Relaxed structures: I-4 Ti3Ge(100) on C2/m Ni3Sn4(100)

2 cells of Ti3Ge(100) on 5 of Ni3Sn4(100), with [001] along [001]; the film is strained by +1.4% and −0.8% in the plane and +0.0% along its normal. The learned potential PET-MAD placed the film on the substrate, for up to three pairs of terminations. DFT then relaxed up to 6 Å on each side of the interface, with the rest of the substrate held and the rest of the film rigid, and the same atoms of each slab alone.

The interface (24 Ge, 30 Ni, 40 Sn and 72 Ti atoms), relaxed in r2SCAN+rVV10:
166
Lattice="0 5.2005 0 -20.2031 0 0 0 0 40.32" pbc="T T F"
Sn -18.185 0.593 7.133
Sn -14.145 0.593 7.133
Sn -10.104 0.593 7.133
Sn -6.063 0.593 7.133
Sn -2.023 0.593 7.133
Sn -16.166 3.583 8.068
Sn -12.126 3.583 8.068
Sn -8.085 3.583 8.068
Sn -4.044 3.583 8.068
Sn -0.004 3.583 8.068
Ni -16.166 1.033 8.851
Ni -12.126 1.033 8.851
Ni -8.085 1.033 8.851
Ni -4.044 1.033 8.851
Ni -0.004 1.033 8.851
Ni -18.183 4.712 9.585
Ni -14.143 4.712 9.585
Ni -10.102 4.712 9.585
Ni -6.061 4.712 9.585
Ni -2.021 4.712 9.585
Sn -18.185 2.146 10.031
Sn -14.145 2.146 10.031
Sn -10.104 2.146 10.031
Sn -6.064 2.146 10.031
Sn -2.023 2.146 10.031
Sn -16.163 4.986 11.2
Sn -12.123 4.986 11.2
Sn -8.082 4.986 11.2
Sn -4.042 4.986 11.2
Sn -0.001 4.986 11.2
Ni -18.184 3.622 12.077
Ni -14.143 3.622 12.077
Ni -10.102 3.622 12.077
Ni -6.062 3.622 12.077
Ni -2.021 3.622 12.077
Sn -16.168 2.218 12.9
Sn -8.122 2.191 12.949
Sn -3.97 2.222 12.931
Sn -0.015 2.249 12.919
Sn -12.137 2.256 12.937
Sn -18.241 5.168 14.048
Sn -5.983 5.169 13.998
Sn -14.116 5.122 14.067
Sn -10.189 5.132 14.119
Sn -1.941 5.096 14.098
Ni -6.035 2.567 14.51
Ni -14.178 2.533 14.612
Ni -18.201 2.632 14.577
Ni -10.162 2.548 14.661
Ni -1.944 2.569 14.749
Ni -16.24 1.077 15.303
Ni -12.143 1.082 15.323
Ni -0.03 1.091 15.296
Ni -3.857 1.013 15.355
Ni -8.166 1.143 15.525
Sn -8.087 3.808 15.798
Sn -16.165 3.751 15.893
Sn -3.951 3.625 15.972
Sn -12.255 3.66 16.236
Sn -20.17 3.796 16.213
Sn -5.885 1.264 16.724
Sn -14.2 1.262 16.94
Sn -18.312 1.512 16.875
Sn -10.381 1.046 17.219
Sn -1.85 1.557 17.266
Ni -8.547 2.578 17.845
Ni -14.505 3.937 18.003
Ni -4.666 4.627 18.152
Ni -20.056 0.122 18.304
Ti -16.724 0.108 18.535
Ti -7.605 0.208 18.458
Ge -6.359 2.952 18.721
Ge -16.448 2.748 18.805
Ni -10.053 4.259 18.995
Ti -2.213 4.29 19.017
Ti -4.101 1.633 19.17
Ti -12.461 4.575 19.172
Ti -19.014 3.031 19.355
Ti -14.275 1.533 19.616
Ti -1.113 1.576 20.033
Ti -10.935 1.614 20.066
Ti -8.467 2.91 20.173
Ge -18.772 0.425 20.277
Ti -5.235 4.315 20.508
Ti -15.2 4.214 20.554
Ge -8.587 0.34 20.738
Ti -6.312 1.655 21.131
Ti -16.597 1.592 21.164
Ge -12.914 3.054 21.236
Ge -2.943 3.052 21.164
Ti -0.416 4.15 21.354
Ti -10.556 4.157 21.53
Ti -2.991 0.426 21.78
Ti -13.04 0.443 21.858
Ti -17.647 3.978 22.185
Ti -19.545 1.757 22.427
Ti -7.38 3.95 22.472
Ti -9.536 1.746 22.633
Ge -15.505 0.135 22.985
Ge -5.332 0.196 23.009
Ti -14.84 2.756 23.042
Ti -4.722 2.806 23.087
Ti -1.808 2.781 23.579
Ge -1.175 0.147 23.676
Ti -11.936 2.764 23.663
Ge -11.302 0.124 23.779
Ti -17.344 1.787 24.217
Ti -7.243 1.787 24.217
Ti -19.283 3.97 24.453
Ti -9.181 3.97 24.453
Ti -13.657 0.391 24.822
Ti -3.556 0.391 24.822
Ti -16.247 4.144 25.23
Ti -6.145 4.144 25.23
Ge -13.757 3.007 25.469
Ge -3.656 3.007 25.469
Ti -10.206 1.611 25.559
Ti -0.104 1.611 25.559
Ti -11.527 4.205 26.24
Ti -1.425 4.205 26.24
Ge -18.064 0.394 26.319
Ge -7.963 0.394 26.319
Ti -15.56 1.549 26.572
Ti -5.458 1.549 26.572
Ti -18.167 2.954 26.966
Ti -8.066 2.954 26.966
Ti -12.55 1.361 27.343
Ti -2.448 1.361 27.343
Ti -14.471 4.388 27.58
Ti -4.37 4.388 27.58
Ti -19.93 0.177 28.126
Ti -9.829 0.177 28.126
Ge -10.478 2.752 28.06
Ge -0.377 2.752 28.06
Ti -16.951 0.166 28.713
Ti -6.85 0.166 28.713
Ge -16.294 2.745 28.8
Ge -6.192 2.745 28.8
Ti -12.323 4.372 29.371
Ti -2.222 4.372 29.371
Ti -14.192 1.391 29.594
Ti -4.091 1.391 29.594
Ti -18.719 3.032 29.882
Ti -8.618 3.032 29.882
Ti -11.215 1.542 30.309
Ti -1.113 1.542 30.309
Ge -18.837 0.462 30.461
Ge -8.735 0.462 30.461
Ti -15.185 4.188 30.631
Ti -5.084 4.188 30.631
Ti -16.614 1.644 31.3
Ti -6.512 1.644 31.3
Ti -10.566 4.228 31.549
Ti -0.465 4.228 31.549
Ge -12.885 2.967 31.686
Ge -2.784 2.967 31.686
Ti -13.148 0.349 32.007
Ti -3.047 0.349 32.007
Ti -17.541 4.164 32.172
Ti -7.44 4.164 32.172
Ti -19.352 1.937 32.425
Ti -9.251 1.937 32.425
Ti -15.014 2.892 33.1
Ti -4.912 2.892 33.1
Ge -15.483 0.225 33.226
Ge -5.382 0.225 33.226

The strained slab of I-4 Ti3Ge(100) alone (24 Ge and 72 Ti atoms), relaxed in r2SCAN+rVV10:
96
Lattice="0 5.2005 0 -20.2031 0 0 0 0 28" pbc="T T F"
Ge -16.253 2.792 6.624
Ge -6.153 2.792 6.624
Ti -16.715 0.262 6.769
Ti -6.615 0.262 6.769
Ti -12.524 4.503 7.466
Ti -2.423 4.505 7.466
Ti -14.182 1.561 7.68
Ti -4.082 1.562 7.681
Ti -18.56 2.943 7.907
Ti -8.459 2.943 7.907
Ge -18.818 0.349 8.258
Ge -8.718 0.349 8.258
Ti -11.122 1.569 8.278
Ti -1.019 1.568 8.279
Ti -15.183 4.191 8.586
Ti -5.081 4.191 8.585
Ti -16.528 1.589 9.233
Ti -6.427 1.589 9.233
Ge -12.938 3.025 9.447
Ge -2.837 3.025 9.447
Ti -10.472 4.118 9.558
Ti -0.371 4.118 9.557
Ti -13.053 0.411 10
Ti -2.952 0.412 10
Ti -17.592 3.944 10.345
Ti -7.49 3.944 10.345
Ti -19.5 1.736 10.51
Ti -9.399 1.736 10.51
Ge -15.481 0.108 11.09
Ge -5.38 0.108 11.09
Ti -14.827 2.733 11.189
Ti -4.725 2.734 11.188
Ge -11.221 0.113 11.833
Ge -1.119 0.114 11.832
Ti -11.866 2.74 11.777
Ti -1.764 2.741 11.777
Ti -17.31 1.747 12.324
Ti -7.209 1.747 12.324
Ti -19.249 3.93 12.56
Ti -9.147 3.93 12.56
Ti -13.623 0.351 12.929
Ti -3.522 0.351 12.929
Ti -16.213 4.105 13.337
Ti -6.111 4.105 13.337
Ge -13.723 2.968 13.576
Ge -3.622 2.968 13.576
Ti -10.172 1.572 13.666
Ti -0.07 1.572 13.666
Ti -11.493 4.166 14.347
Ti -1.391 4.166 14.347
Ge -18.03 0.355 14.426
Ge -7.929 0.355 14.426
Ti -15.525 1.51 14.679
Ti -5.424 1.51 14.679
Ti -18.133 2.915 15.073
Ti -8.032 2.915 15.073
Ti -12.515 1.322 15.45
Ti -2.414 1.322 15.45
Ti -14.437 4.349 15.687
Ti -4.335 4.349 15.687
Ti -19.896 0.138 16.233
Ti -9.795 0.138 16.233
Ge -10.444 2.712 16.167
Ge -0.342 2.712 16.167
Ti -16.917 0.126 16.82
Ti -6.816 0.126 16.82
Ge -16.26 2.705 16.907
Ge -6.158 2.705 16.907
Ti -12.289 4.333 17.478
Ti -2.188 4.333 17.478
Ti -14.158 1.352 17.701
Ti -4.056 1.352 17.701
Ti -18.685 2.993 17.989
Ti -8.584 2.993 17.989
Ti -11.181 1.502 18.416
Ti -1.079 1.502 18.416
Ge -18.803 0.423 18.568
Ge -8.701 0.423 18.568
Ti -15.151 4.148 18.738
Ti -5.05 4.148 18.738
Ti -16.579 1.605 19.407
Ti -6.478 1.605 19.407
Ti -10.532 4.188 19.656
Ti -0.43 4.188 19.656
Ge -12.851 2.928 19.794
Ge -2.749 2.928 19.794
Ti -13.114 0.309 20.114
Ti -3.012 0.309 20.114
Ti -17.507 4.125 20.279
Ti -7.406 4.125 20.279
Ti -19.318 1.898 20.532
Ti -9.217 1.898 20.532
Ti -14.98 2.853 21.207
Ti -4.878 2.853 21.207
Ge -15.449 0.185 21.333
Ge -5.348 0.185 21.333

The interface (24 Ge, 30 Ni, 40 Sn and 72 Ti atoms), relaxed in r2SCAN+rVV10:
166
Lattice="0 5.2005 0 -20.2031 0 0 0 0 40.32" pbc="T T F"
Sn -18.185 0.593 7.232
Sn -14.145 0.593 7.232
Sn -10.104 0.593 7.232
Sn -6.063 0.593 7.232
Sn -2.023 0.593 7.232
Sn -16.166 3.583 8.167
Sn -12.126 3.583 8.167
Sn -8.085 3.583 8.167
Sn -4.044 3.583 8.167
Sn -0.004 3.583 8.167
Ni -16.166 1.033 8.95
Ni -12.126 1.033 8.95
Ni -8.085 1.033 8.95
Ni -4.044 1.033 8.95
Ni -0.004 1.033 8.95
Ni -18.183 4.712 9.684
Ni -14.143 4.712 9.684
Ni -10.102 4.712 9.684
Ni -6.061 4.712 9.684
Ni -2.021 4.712 9.684
Sn -18.185 2.146 10.13
Sn -14.145 2.146 10.13
Sn -10.104 2.146 10.13
Sn -6.064 2.146 10.13
Sn -2.023 2.146 10.13
Sn -16.163 4.986 11.299
Sn -12.123 4.986 11.299
Sn -8.082 4.986 11.299
Sn -4.042 4.986 11.299
Sn -0.001 4.986 11.299
Ni -18.184 3.622 12.176
Ni -14.143 3.622 12.176
Ni -10.102 3.622 12.176
Ni -6.062 3.622 12.176
Ni -2.021 3.622 12.176
Sn -16.164 2.212 13
Sn -12.123 2.215 13.015
Sn -8.047 2.242 12.953
Sn -4.014 2.203 13.081
Sn -0.037 2.203 13.054
Sn -10.099 5.168 14.136
Sn -18.24 5.132 14.171
Sn -5.958 5.103 14.184
Sn -14.103 5.166 14.193
Sn -2.054 5.048 14.276
Ni -10.079 2.603 14.61
Ni -18.198 2.537 14.677
Ni -6.017 2.532 14.743
Ni -14.118 2.572 14.657
Ni -2.042 2.457 14.831
Ni -8.041 1.05 15.24
Ni -16.135 1.077 15.427
Ni -0.007 0.941 15.505
Ni -12.139 1.133 15.602
Ni -4.058 1.014 15.679
Sn -16.195 3.709 15.924
Sn -12.082 3.749 15.996
Sn -8.015 3.725 16.042
Sn 0 3.496 16.137
Sn -4.026 3.653 16.223
Sn -9.886 1.491 16.893
Sn -6.313 1.244 17.074
Sn -18.079 1.44 17.1
Sn -1.936 1.149 17.34
Sn -14.291 1.877 17.271
Ni -16.024 0.106 17.819
Ni -20.009 5.137 17.929
Ni -11.644 0.022 18.018
Ni -7.971 4.913 18.373
Ti -4.24 2.048 18.607
Ti -11.968 2.453 18.647
Ti -13.847 4.637 18.626
Ni -3.989 4.812 18.648
Ti -1.887 3.622 18.731
Ti -19.685 2.201 19.215
Ge -10.013 4.046 19.206
Ti -9.481 1.44 19.592
Ti -16.575 1.547 19.738
Ge -6.004 4.061 19.691
Ti -6.661 1.513 19.859
Ge -16.001 4.082 19.858
Ge -0.09 4.928 20.124
Ti -2.274 1.017 20.398
Ti -12.003 0.455 20.555
Ti -13.825 2.757 20.717
Ti -3.757 3.157 20.901
Ti -8.233 4.304 21.075
Ti -18.145 4.312 21.162
Ti -10.819 2.852 21.506
Ti -4.84 0.479 21.631
Ge -18.386 1.769 21.625
Ti -0.728 3.005 21.57
Ti -14.895 0.335 21.743
Ge -8.28 1.742 21.843
Ti -16.148 2.967 22.413
Ti -6.08 3.07 22.417
Ge -12.661 4.303 22.599
Ge -2.532 4.625 22.602
Ti -10.171 0.283 22.791
Ti -0.002 0.36 22.774
Ti -12.761 1.69 23.2
Ti -2.682 1.934 23.227
Ti -17.222 0.13 23.602
Ti -7.1 0.121 23.624
Ti -19.135 3.137 23.818
Ti -9.056 3.179 23.858
Ge -15.154 1.538 24.3
Ge -5.052 1.538 24.3
Ti -14.491 4.173 24.38
Ti -4.389 4.173 24.38
Ti -11.566 4.19 24.95
Ti -1.464 4.19 24.95
Ge -10.902 1.571 25.032
Ge -0.801 1.571 25.032
Ti -16.986 3.188 25.533
Ti -6.885 3.188 25.533
Ti -18.925 0.17 25.768
Ti -8.823 0.17 25.768
Ti -13.3 1.792 26.137
Ti -3.198 1.792 26.137
Ti -15.889 0.345 26.546
Ti -5.788 0.345 26.546
Ge -13.4 4.408 26.784
Ge -3.298 4.408 26.784
Ti -19.95 3.013 26.875
Ti -9.848 3.013 26.875
Ti -11.169 0.406 27.556
Ti -1.068 0.406 27.556
Ge -17.706 1.795 27.635
Ge -7.605 1.795 27.635
Ti -15.202 2.951 27.888
Ti -5.1 2.951 27.888
Ti -17.824 4.378 28.3
Ti -7.723 4.378 28.3
Ti -12.171 2.787 28.634
Ti -2.07 2.787 28.634
Ti -14.123 0.579 28.872
Ti -4.021 0.579 28.872
Ge -20.188 4.175 29.413
Ge -10.087 4.175 29.413
Ti -19.535 1.608 29.547
Ti -9.433 1.608 29.547
Ti -16.64 1.607 30.038
Ti -6.538 1.607 30.038
Ge -15.976 4.165 30.112
Ge -5.874 4.165 30.112
Ti -11.978 0.567 30.586
Ti -1.876 0.567 30.586
Ti -13.854 2.768 30.786
Ti -3.753 2.768 30.786
Ti -18.316 4.457 31.246
Ti -8.214 4.457 31.246
Ti -10.886 2.936 31.605
Ti -0.785 2.936 31.605
Ti -14.839 0.427 31.841
Ti -4.738 0.427 31.841
Ge -18.421 1.885 32.063
Ge -8.32 1.885 32.063
Ti -15.946 2.901 32.508
Ti -5.844 2.901 32.508
Ti -10.385 0.388 32.772
Ti -0.284 0.388 32.772
Ge -12.777 4.355 32.882
Ge -2.675 4.355 32.882
Ti -12.843 1.737 33.124
Ti -2.741 1.737 33.124

The strained slab of I-4 Ti3Ge(100) alone (24 Ge and 72 Ti atoms), relaxed in r2SCAN+rVV10:
96
Lattice="0 5.2005 0 -20.2031 0 0 0 0 28" pbc="T T F"
Ti -12.019 2.799 6.854
Ti -1.917 2.8 6.854
Ti -13.967 0.157 7.138
Ti -3.866 0.158 7.137
Ge -20.059 4.223 7.07
Ge -9.958 4.223 7.07
Ti -19.552 1.614 7.371
Ti -9.451 1.614 7.371
Ge -16.015 4.101 7.901
Ge -5.914 4.102 7.902
Ti -16.49 1.544 7.996
Ti -6.387 1.545 7.996
Ti -11.857 0.49 8.504
Ti -1.756 0.49 8.503
Ti -13.761 2.817 8.736
Ti -3.659 2.817 8.736
Ti -18.328 4.331 8.986
Ti -8.226 4.331 8.986
Ti -10.784 2.916 9.429
Ti -0.683 2.916 9.429
Ge -18.409 1.751 9.699
Ge -8.307 1.751 9.699
Ti -14.803 0.381 9.768
Ti -4.701 0.381 9.769
Ti -16.19 2.942 10.482
Ti -6.088 2.942 10.482
Ge -12.579 4.375 10.611
Ge -2.478 4.375 10.61
Ti -20.188 0.282 10.816
Ti -10.087 0.282 10.816
Ti -12.688 1.756 11.238
Ti -2.586 1.756 11.238
Ti -17.194 0.106 11.562
Ti -7.093 0.106 11.561
Ti -19.092 3.118 11.851
Ti -8.99 3.118 11.85
Ge -15.092 1.472 12.316
Ge -4.991 1.472 12.316
Ti -14.429 4.107 12.396
Ti -4.328 4.107 12.396
Ge -10.841 1.504 13.049
Ge -0.739 1.504 13.049
Ti -11.504 4.124 12.966
Ti -1.403 4.124 12.966
Ti -16.925 3.121 13.549
Ti -6.823 3.121 13.549
Ti -18.863 0.104 13.785
Ti -8.762 0.104 13.785
Ti -13.238 1.725 14.154
Ti -3.136 1.725 14.154
Ti -15.827 0.279 14.562
Ti -5.726 0.279 14.562
Ge -13.338 4.342 14.8
Ge -3.236 4.342 14.8
Ti -19.888 2.946 14.891
Ti -9.786 2.946 14.891
Ti -11.107 0.34 15.572
Ti -1.006 0.34 15.572
Ge -17.645 1.729 15.651
Ge -7.543 1.729 15.651
Ti -15.14 2.884 15.904
Ti -5.038 2.884 15.904
Ti -17.762 4.311 16.316
Ti -7.661 4.311 16.316
Ti -12.11 2.721 16.65
Ti -2.008 2.721 16.65
Ti -14.061 0.512 16.888
Ti -3.96 0.512 16.888
Ge -20.126 4.109 17.429
Ge -10.025 4.109 17.429
Ti -19.473 1.542 17.563
Ti -9.371 1.542 17.563
Ti -16.578 1.54 18.054
Ti -6.476 1.54 18.054
Ge -15.914 4.098 18.128
Ge -5.812 4.098 18.128
Ti -11.916 0.5 18.603
Ti -1.815 0.5 18.603
Ti -13.792 2.701 18.802
Ti -3.691 2.701 18.802
Ti -18.254 4.39 19.263
Ti -8.152 4.39 19.263
Ti -10.824 2.869 19.622
Ti -0.723 2.869 19.622
Ti -14.778 0.361 19.857
Ti -4.676 0.361 19.857
Ge -18.359 1.818 20.079
Ge -8.258 1.818 20.079
Ti -15.884 2.835 20.524
Ti -5.782 2.835 20.524
Ti -10.323 0.321 20.788
Ti -0.222 0.321 20.788
Ge -12.715 4.288 20.898
Ge -2.613 4.288 20.898
Ti -12.781 1.67 21.14
Ti -2.679 1.67 21.14

The interface (24 Ge, 30 Ni, 40 Sn and 72 Ti atoms), relaxed in r2SCAN+rVV10:
166
Lattice="0 5.2005 0 -20.2031 0 0 0 0 40.32" pbc="T T F"
Sn -18.185 0.593 7.298
Sn -14.145 0.593 7.298
Sn -10.104 0.593 7.298
Sn -6.063 0.593 7.298
Sn -2.023 0.593 7.298
Sn -16.166 3.583 8.233
Sn -12.126 3.583 8.233
Sn -8.085 3.583 8.233
Sn -4.044 3.583 8.233
Sn -0.004 3.583 8.233
Ni -16.166 1.033 9.017
Ni -12.126 1.033 9.017
Ni -8.085 1.033 9.017
Ni -4.044 1.033 9.017
Ni -0.004 1.033 9.017
Ni -18.183 4.712 9.75
Ni -14.143 4.712 9.75
Ni -10.102 4.712 9.75
Ni -6.061 4.712 9.75
Ni -2.021 4.712 9.75
Sn -18.185 2.146 10.197
Sn -14.145 2.146 10.197
Sn -10.104 2.146 10.197
Sn -6.064 2.146 10.197
Sn -2.023 2.146 10.197
Sn -16.163 4.986 11.366
Sn -12.123 4.986 11.366
Sn -8.082 4.986 11.366
Sn -4.042 4.986 11.366
Sn -0.001 4.986 11.366
Ni -18.184 3.622 12.243
Ni -14.143 3.622 12.243
Ni -10.102 3.622 12.243
Ni -6.062 3.622 12.243
Ni -2.021 3.622 12.243
Sn -20.192 2.225 13.107
Sn -16.218 2.244 13.067
Sn -12.072 2.2 13.069
Sn -8.08 2.212 13.124
Sn -4.071 2.193 13.1
Sn -2.03 5.102 14.246
Sn -14.183 5.18 14.196
Sn -6.11 5.044 14.295
Sn -18.231 5.13 14.263
Sn -10.021 5.078 14.295
Ni -14.152 2.611 14.585
Ni -2.054 2.548 14.716
Ni -6.086 2.468 14.801
Ni -10.037 2.507 14.857
Ni -18.2 2.576 14.854
Ni -16.261 1.101 15.434
Ni -12.102 1.04 15.471
Ni -20.195 1.061 15.526
Ni -8.036 0.953 15.605
Ni -4.135 0.965 15.575
Sn -12.133 3.674 16.032
Sn -4.082 3.568 16.17
Sn -20.117 3.662 16.208
Sn -16.211 3.82 16.218
Sn -8.007 3.59 16.398
Sn -14.276 1.65 16.868
Sn -2.079 1.277 16.992
Sn -10.058 1.343 17.249
Sn -6.087 1.081 17.346
Sn -17.855 1.632 17.531
Ni -12.937 5.098 17.987
Ni -20.037 0.286 18.051
Ni -4.026 4.997 18.242
Ni -15.675 0.072 18.361
Ti -1.529 3.705 18.639
Ni -7.362 2.623 18.849
Ti -11.365 3.601 18.872
Ti -18.126 4.34 18.948
Ti -3.861 2.345 18.975
Ti -8.331 4.935 19.151
Ti -13.888 2.276 19.43
Ge -11.538 1.004 19.587
Ge -1.468 1.107 19.569
Ti -19.417 2.184 19.877
Ge -5.756 3.98 19.855
Ti -9.385 2.344 20.002
Ge -15.934 3.699 20.143
Ti -13.51 4.814 20.328
Ti -5.94 1.281 20.512
Ti -3.239 4.818 20.502
Ti -16.192 1.092 20.612
Ti -0.233 4.542 21.055
Ti -10.295 4.625 21.252
Ti -2.328 2.491 21.445
Ti -12.301 2.512 21.532
Ge -18.448 0.844 21.808
Ge -8.234 0.896 21.757
Ti -7.63 3.53 21.791
Ti -17.848 3.445 21.885
Ti -4.824 3.512 22.405
Ge -14.276 0.928 22.482
Ti -14.847 3.538 22.482
Ge -4.197 0.89 22.557
Ti -10.104 2.495 23.075
Ti -0.103 2.491 23.059
Ti -12.159 4.733 23.321
Ti -2.045 4.699 23.258
Ti -16.622 1.115 23.652
Ti -6.524 1.125 23.659
Ti -19.225 4.853 24.027
Ti -9.091 4.894 24.019
Ge -16.721 3.74 24.29
Ge -6.62 3.74 24.29
Ti -13.17 2.344 24.38
Ti -3.068 2.344 24.38
Ge -10.927 1.127 25.14
Ge -0.825 1.127 25.14
Ti -14.491 4.938 25.061
Ti -4.389 4.938 25.061
Ti -18.524 2.282 25.393
Ti -8.422 2.282 25.393
Ti -11.03 3.686 25.787
Ti -0.928 3.686 25.787
Ti -15.514 2.093 26.164
Ti -5.412 2.093 26.164
Ti -17.435 5.12 26.401
Ti -7.334 5.12 26.401
Ge -13.425 3.47 26.896
Ge -3.323 3.47 26.896
Ti -12.762 0.904 26.976
Ti -2.66 0.904 26.976
Ti -19.938 0.921 27.546
Ti -9.837 0.921 27.546
Ge -19.275 3.502 27.628
Ge -9.174 3.502 27.628
Ti -15.258 5.119 28.129
Ti -5.156 5.119 28.129
Ti -17.19 2.095 28.394
Ti -7.089 2.095 28.394
Ti -11.576 3.742 28.695
Ti -1.474 3.742 28.695
Ti -14.172 2.28 29.133
Ti -4.071 2.28 29.133
Ge -11.692 1.161 29.351
Ge -1.591 1.161 29.351
Ti -18.201 4.941 29.482
Ti -8.1 4.941 29.482
Ti -19.551 2.362 30.142
Ti -9.449 2.362 30.142
Ge -15.967 3.733 30.247
Ge -5.866 3.733 30.247
Ti -13.49 4.912 30.521
Ti -3.389 4.912 30.521
Ti -16.067 1.106 30.961
Ti -5.966 1.106 30.961
Ti -10.496 4.783 31.2
Ti -0.395 4.783 31.2
Ti -12.401 2.51 31.452
Ti -2.3 2.51 31.452
Ti -17.898 3.529 31.957
Ti -7.797 3.529 31.957
Ge -18.389 0.873 32.062
Ge -8.287 0.873 32.062
Ti -14.827 3.642 32.579
Ti -4.726 3.642 32.579
Ti -10.276 2.244 32.816
Ti -0.175 2.244 32.816
Ge -14.327 1.052 32.867
Ge -4.225 1.052 32.867
Ti -12.258 4.854 33.084
Ti -2.157 4.854 33.084

The strained slab of I-4 Ti3Ge(100) alone (24 Ge and 72 Ti atoms), relaxed in r2SCAN+rVV10:
96
Lattice="0 5.2005 0 -20.2031 0 0 0 0 28" pbc="T T F"
Ti -11.51 3.531 6.91
Ti -1.414 3.535 6.901
Ge -11.595 0.96 7.143
Ge -1.511 0.962 7.134
Ti -13.986 2.255 7.209
Ti -3.897 2.256 7.21
Ti -18.559 4.668 7.506
Ti -8.464 4.682 7.5
Ge -16.015 3.793 7.926
Ge -5.922 3.793 7.928
Ti -19.69 2.253 8.233
Ti -9.562 2.264 8.217
Ti -13.482 4.75 8.371
Ti -3.387 4.751 8.368
Ti -16.095 1.15 8.72
Ti -6.003 1.151 8.721
Ti -10.52 4.626 9.239
Ti -0.423 4.628 9.231
Ti -12.365 2.369 9.407
Ti -2.264 2.372 9.404
Ge -18.443 0.77 9.871
Ge -8.347 0.776 9.876
Ti -17.821 3.398 9.943
Ti -7.721 3.406 9.946
Ti -14.92 3.44 10.436
Ti -4.82 3.441 10.435
Ge -14.283 0.809 10.588
Ge -4.183 0.811 10.585
Ti -10.201 2.426 11.136
Ti -0.099 2.423 11.134
Ti -12.196 4.63 11.357
Ti -2.096 4.632 11.357
Ti -16.643 1.048 11.705
Ti -6.541 1.048 11.706
Ti -19.226 4.802 12.122
Ti -9.124 4.803 12.124
Ge -16.74 3.661 12.349
Ge -6.638 3.661 12.349
Ti -13.188 2.266 12.44
Ti -3.087 2.266 12.44
Ti -14.509 4.86 13.121
Ti -4.408 4.86 13.121
Ge -10.945 1.048 13.2
Ge -0.844 1.048 13.2
Ti -18.542 2.204 13.453
Ti -8.441 2.204 13.453
Ti -11.048 3.608 13.847
Ti -0.947 3.608 13.847
Ti -15.532 2.015 14.224
Ti -5.43 2.015 14.224
Ti -17.453 5.042 14.46
Ti -7.352 5.042 14.46
Ti -12.78 0.826 15.035
Ti -2.679 0.826 15.035
Ge -13.443 3.392 14.955
Ge -3.342 3.392 14.955
Ti -19.957 0.843 15.605
Ti -9.855 0.843 15.605
Ge -19.293 3.424 15.688
Ge -9.192 3.424 15.688
Ti -15.276 5.041 16.188
Ti -5.174 5.041 16.188
Ti -17.209 2.017 16.454
Ti -7.107 2.017 16.454
Ti -11.594 3.664 16.755
Ti -1.493 3.664 16.755
Ti -14.191 2.202 17.192
Ti -4.089 2.202 17.192
Ge -11.71 1.083 17.41
Ge -1.609 1.083 17.41
Ti -18.22 4.863 17.542
Ti -8.118 4.863 17.542
Ti -19.569 2.284 18.202
Ti -9.468 2.284 18.202
Ge -15.986 3.655 18.307
Ge -5.884 3.655 18.307
Ti -13.508 4.834 18.581
Ti -3.407 4.834 18.581
Ti -16.086 1.028 19.021
Ti -5.984 1.028 19.021
Ti -10.514 4.705 19.259
Ti -0.413 4.705 19.259
Ti -12.42 2.432 19.512
Ti -2.318 2.432 19.512
Ti -17.917 3.45 20.016
Ti -7.815 3.45 20.016
Ge -18.407 0.795 20.122
Ge -8.305 0.795 20.122
Ti -14.846 3.564 20.639
Ti -4.744 3.564 20.639
Ge -14.345 0.974 20.926
Ge -4.244 0.974 20.926
Ti -10.295 2.166 20.876
Ti -0.193 2.166 20.876
Ti -12.277 4.776 21.143
Ti -2.175 4.776 21.143
